Relaxed structures: F-43m GaAs(110) on Pnma Sr3GeO(100)

3 cells of GaAs(110) on 1 of Sr3GeO(100), with [1-1-2] along [001]; the film is strained by +3.0% and +2.9% in the plane and −1.4% along its normal. The learned potential PET-MAD placed the film on the substrate, for up to three pairs of terminations. DFT then relaxed up to 6 Å on each side of the interface, with the rest of the substrate held and the rest of the film rigid, and the same atoms of each slab alone.

The interface (36 As, 36 Ga, 14 Ge, 14 O and 42 Sr atoms), relaxed in r2SCAN+rVV10:
142
Lattice="7.1282 0 0 0 10.0686 0 0 0 60.48" pbc="T T F"
Sr 1.11 0.029 6.649
Sr 6.179 5.039 6.592
Sr 3.781 2.507 7.81
O 4.014 5.009 7.825
Sr 3.358 7.479 7.788
O 3.233 10.053 7.898
Ge 0.01 2.479 8.142
Ge 0.103 7.492 8.114
Sr 5.468 9.826 9.408
Sr 1.79 4.812 9.655
Sr 5.325 5.294 9.822
Sr 1.973 0.207 9.985
Ge 3.589 7.576 11.394
Sr 6.764 2.494 11.459
O 0.009 5.019 11.522
Sr 0.384 7.553 11.525
O 7.096 10.065 11.514
Ge 3.527 2.583 11.58
Sr 5.174 5.329 13.102
Sr 5.174 9.774 13.102
Sr 1.61 0.295 13.444
Sr 1.61 4.74 13.444
Ge 7.101 7.551 14.935
Sr 3.969 2.517 15.007
O 3.564 0 15.052
O 3.564 5.034 15.052
Sr 3.159 7.551 15.097
Ge 0.027 2.517 15.169
Sr 5.518 5.329 16.66
Sr 5.518 9.774 16.66
Sr 1.954 0.295 17.002
Sr 1.954 4.74 17.002
Ge 3.591 7.551 18.493
O 0 0 18.61
Sr 6.723 2.517 18.565
O 0 5.034 18.61
Ge 3.537 2.517 18.728
Sr 0.405 7.551 18.655
Sr 5.174 5.329 20.218
Sr 5.174 9.774 20.218
Sr 1.61 0.295 20.56
Sr 1.61 4.74 20.56
Sr 3.969 2.517 22.124
Ge 7.101 7.551 22.051
O 3.564 0 22.169
O 3.564 5.034 22.169
Sr 3.159 7.551 22.214
Ge 0.027 2.517 22.286
Sr 5.518 5.329 23.777
Sr 5.518 9.774 23.777
Sr 1.954 0.295 24.119
Sr 1.954 4.74 24.119
Ge 3.559 7.482 25.567
Sr 0.371 7.58 25.575
O 7.113 5.053 25.685
O 0.026 10.066 25.685
Ge 3.554 2.505 25.821
Sr 6.83 2.511 25.782
Sr 5.125 9.746 27.169
Sr 5.146 5.257 27.463
Sr 1.597 5.067 27.623
Sr 1.717 0.069 27.975
Ge 6.975 7.664 28.688
Sr 3.81 2.513 29.065
Ge 7.089 2.691 29.23
O 3.328 5.042 29.218
O 3.919 9.951 29.19
Sr 3.639 7.462 29.869
Sr 5.911 0.15 30.685
Ga 0.144 7.097 30.916
Sr 1.951 4.479 31.187
Ga 6.193 3.177 31.65
As 1.413 9.125 31.816
As 5.682 5.598 31.905
As 3.857 2.246 32.155
Ga 3.403 10.019 32.773
As 0.342 2.358 33.857
As 2.646 5.674 33.943
As 5.158 8.884 34.003
Ga 0.382 9.92 33.975
Ga 5.008 6.329 34.101
Ga 2.729 3.203 34.189
Ga 6.303 3.108 35.926
Ga 1.523 6.436 35.949
As 3.951 2.233 36.038
As 6.307 5.6 36.022
As 1.512 8.964 35.961
Ga 3.877 9.815 35.992
As 0.346 2.253 37.947
Ga 2.699 3.106 37.947
As 2.722 5.609 37.947
Ga 5.075 6.462 37.947
As 5.098 8.965 37.947
Ga 0.322 9.819 37.947
As 3.91 2.253 39.917
Ga 6.263 3.106 39.917
As 6.286 5.609 39.917
Ga 1.51 6.462 39.917
As 1.534 8.965 39.917
Ga 3.886 9.819 39.917
As 0.346 2.253 41.887
Ga 2.699 3.106 41.887
As 2.722 5.609 41.887
Ga 5.075 6.462 41.887
As 5.098 8.965 41.887
Ga 0.322 9.819 41.887
As 3.91 2.253 43.856
Ga 6.263 3.106 43.856
As 6.286 5.609 43.856
Ga 1.51 6.462 43.856
As 1.534 8.965 43.856
Ga 3.886 9.819 43.856
As 0.346 2.253 45.826
Ga 2.699 3.106 45.826
As 2.722 5.609 45.826
Ga 5.075 6.462 45.826
As 5.098 8.965 45.826
Ga 0.322 9.819 45.826
As 3.91 2.253 47.796
Ga 6.263 3.106 47.796
As 6.286 5.609 47.796
Ga 1.51 6.462 47.796
As 1.534 8.965 47.796
Ga 3.886 9.819 47.796
As 0.325 2.267 49.776
Ga 2.688 3.114 49.755
As 2.701 5.623 49.776
Ga 5.065 6.47 49.755
As 5.077 8.979 49.776
Ga 0.312 9.826 49.755
As 3.923 2.241 51.732
As 6.299 5.597 51.732
As 1.547 8.953 51.732
Ga 6.271 3.1 51.808
Ga 1.519 6.456 51.808
Ga 3.895 9.813 51.808
Ga 2.363 3.334 53.249
Ga 4.739 6.691 53.249
Ga 7.115 10.047 53.249
As 0.216 2.336 53.904
As 2.592 5.692 53.904
As 4.968 9.048 53.904

The strained slab of F-43m GaAs(110) alone (36 As and 36 Ga atoms), relaxed in r2SCAN+rVV10:
72
Lattice="7.1282 0 0 0 10.0686 0 0 0 35.84" pbc="T T F"
As 3.792 2.33 6.904
As 6.167 5.687 6.904
As 1.415 9.043 6.904
Ga 5.935 3.334 7.56
Ga 1.182 6.689 7.56
Ga 3.558 10.045 7.56
Ga 2.716 3.094 8.992
Ga 5.092 6.45 8.992
Ga 0.34 9.806 8.992
As 0.367 2.235 9.063
As 2.744 5.591 9.063
As 5.12 8.947 9.063
As 3.893 2.259 11.013
Ga 6.259 3.107 11.038
As 6.269 5.616 11.013
Ga 1.506 6.463 11.038
As 1.517 8.972 11.013
Ga 3.882 9.82 11.038
As 0.346 2.25 12.996
Ga 2.699 3.103 12.996
As 2.722 5.606 12.996
Ga 5.075 6.459 12.996
As 5.098 8.962 12.996
Ga 0.323 9.816 12.996
As 3.91 2.25 14.965
Ga 6.263 3.103 14.966
As 6.286 5.606 14.965
Ga 1.511 6.459 14.966
As 1.534 8.962 14.965
Ga 3.887 9.816 14.966
As 0.346 2.25 16.935
Ga 2.699 3.103 16.935
As 2.722 5.606 16.935
Ga 5.075 6.459 16.935
As 5.098 8.962 16.935
Ga 0.323 9.816 16.935
As 3.91 2.25 18.905
Ga 6.263 3.103 18.905
As 6.286 5.606 18.905
Ga 1.511 6.459 18.905
As 1.534 8.962 18.905
Ga 3.887 9.816 18.905
As 0.346 2.25 20.874
Ga 2.699 3.103 20.875
As 2.722 5.606 20.874
Ga 5.075 6.459 20.875
As 5.098 8.962 20.874
Ga 0.323 9.816 20.875
As 3.91 2.25 22.844
Ga 6.263 3.103 22.844
As 6.286 5.606 22.844
Ga 1.511 6.459 22.844
As 1.534 8.962 22.844
Ga 3.887 9.816 22.844
As 0.326 2.264 24.825
Ga 2.689 3.111 24.803
As 2.702 5.62 24.825
Ga 5.065 6.467 24.803
As 5.078 8.976 24.825
Ga 0.313 9.823 24.803
As 3.923 2.238 26.781
As 6.299 5.594 26.781
As 1.547 8.95 26.781
Ga 6.271 3.097 26.856
Ga 1.519 6.453 26.856
Ga 3.895 9.81 26.856
Ga 2.363 3.331 28.297
Ga 4.739 6.688 28.297
Ga 7.115 10.044 28.297
As 0.217 2.333 28.952
As 2.593 5.689 28.952
As 4.969 9.045 28.952

The interface (36 As, 36 Ga, 14 Ge, 14 O and 42 Sr atoms), relaxed in r2SCAN+rVV10:
142
Lattice="7.1282 0 0 0 10.0686 0 0 0 61.44" pbc="T T F"
Sr 1.279 0.061 6.74
Sr 1.278 4.978 6.738
Sr 3.939 2.519 7.815
O 3.374 0.057 8.036
O 3.373 4.974 8.033
Sr 3.493 7.553 8.068
Ge 0.22 7.553 8.158
Ge 0.11 2.516 8.265
Sr 5.58 5.208 9.489
Sr 5.577 9.895 9.49
Sr 2.047 0.258 10.102
Sr 2.046 4.777 10.1
Ge 3.642 7.553 11.452
O 7.118 0.014 11.591
Sr 6.74 2.518 11.582
O 7.119 5.019 11.589
Sr 0.336 7.552 11.563
Ge 3.582 2.519 11.764
Sr 5.174 5.329 13.186
Sr 5.174 9.774 13.186
Sr 1.61 0.295 13.528
Sr 1.61 4.74 13.528
Ge 7.101 7.551 15.019
O 3.564 0 15.136
Sr 3.969 2.517 15.091
O 3.564 5.034 15.136
Sr 3.159 7.551 15.181
Ge 0.027 2.517 15.254
Sr 5.518 5.329 16.745
Sr 5.518 9.774 16.745
Sr 1.954 0.295 17.087
Sr 1.954 4.74 17.087
Sr 6.723 2.517 18.65
Ge 3.591 7.551 18.578
O 0 0 18.695
O 0 5.034 18.695
Sr 0.405 7.551 18.74
Ge 3.537 2.517 18.812
Sr 5.174 5.329 20.303
Sr 5.174 9.774 20.303
Sr 1.61 0.295 20.645
Sr 1.61 4.74 20.645
Ge 7.101 7.551 22.136
Sr 3.969 2.517 22.208
O 3.564 0 22.253
O 3.564 5.034 22.253
Sr 3.159 7.551 22.298
Ge 0.027 2.517 22.37
Sr 5.518 5.329 23.861
Sr 5.518 9.774 23.861
Sr 1.954 0.295 24.203
Sr 1.954 4.74 24.203
Ge 3.567 7.571 25.555
O 0.024 0.029 25.788
Sr 6.78 2.516 25.828
O 0.005 5.019 25.817
Sr 0.401 7.56 25.755
Ge 3.517 2.532 26.021
Sr 5.037 5.395 27.284
Sr 5.119 9.729 27.37
Sr 1.651 0.126 27.88
Sr 1.615 4.922 27.913
Ge 7.081 7.643 28.928
O 3.701 5.161 29.308
O 3.732 9.973 29.312
Sr 3.623 2.502 29.582
Ge 7.066 2.476 29.566
Sr 3.042 7.579 29.84
Sr 5.84 5.418 30.538
Sr 5.728 9.892 30.858
Ga 0.577 2.414 32.011
As 2.849 1.227 32.588
As 0.472 4.783 32.85
As 4.876 7.733 32.861
Ga 2.778 8.96 33.287
Ga 5.407 5.482 33.675
As 6.287 1.228 34.501
Ga 3.897 1.863 34.743
Ga 6.142 8.845 34.8
Ga 1.501 5.409 34.92
As 1.341 7.905 34.9
As 3.762 4.373 34.954
Ga 0.235 1.941 36.658
As 2.638 1.167 36.758
As 0.263 4.476 36.812
Ga 5.062 5.374 36.836
As 4.992 7.886 36.772
Ga 2.648 8.769 36.822
As 6.191 1.152 38.748
Ga 3.838 2.005 38.748
As 3.815 4.508 38.748
Ga 1.462 5.361 38.748
As 1.439 7.864 38.748
Ga 6.214 8.718 38.748
As 2.627 1.152 40.718
Ga 0.274 2.005 40.718
As 0.251 4.508 40.718
Ga 5.026 5.361 40.718
As 5.003 7.864 40.718
Ga 2.65 8.718 40.718
As 6.191 1.152 42.688
Ga 3.838 2.005 42.688
As 3.815 4.508 42.688
Ga 1.462 5.361 42.688
As 1.439 7.864 42.688
Ga 6.214 8.718 42.688
As 2.627 1.152 44.657
Ga 0.274 2.005 44.658
As 0.251 4.508 44.657
Ga 5.026 5.361 44.658
As 5.003 7.864 44.657
Ga 2.65 8.718 44.658
As 6.191 1.152 46.627
Ga 3.838 2.005 46.627
As 3.815 4.508 46.627
Ga 1.462 5.361 46.627
As 1.439 7.864 46.627
Ga 6.214 8.718 46.627
As 2.627 1.152 48.597
Ga 0.274 2.005 48.597
As 0.251 4.508 48.597
Ga 5.026 5.361 48.597
As 5.003 7.864 48.597
Ga 2.65 8.718 48.597
As 6.212 1.166 50.577
Ga 3.848 2.013 50.556
As 3.835 4.522 50.577
Ga 1.472 5.369 50.556
As 1.459 7.878 50.577
Ga 6.224 8.725 50.556
As 2.614 1.14 52.533
As 0.238 4.496 52.533
As 4.99 7.852 52.533
Ga 0.266 1.999 52.609
Ga 5.018 5.355 52.609
Ga 2.642 8.712 52.609
Ga 4.174 2.234 54.05
Ga 1.798 5.59 54.05
Ga 6.55 8.946 54.05
As 6.321 1.235 54.705
As 3.945 4.591 54.705
As 1.568 7.947 54.705
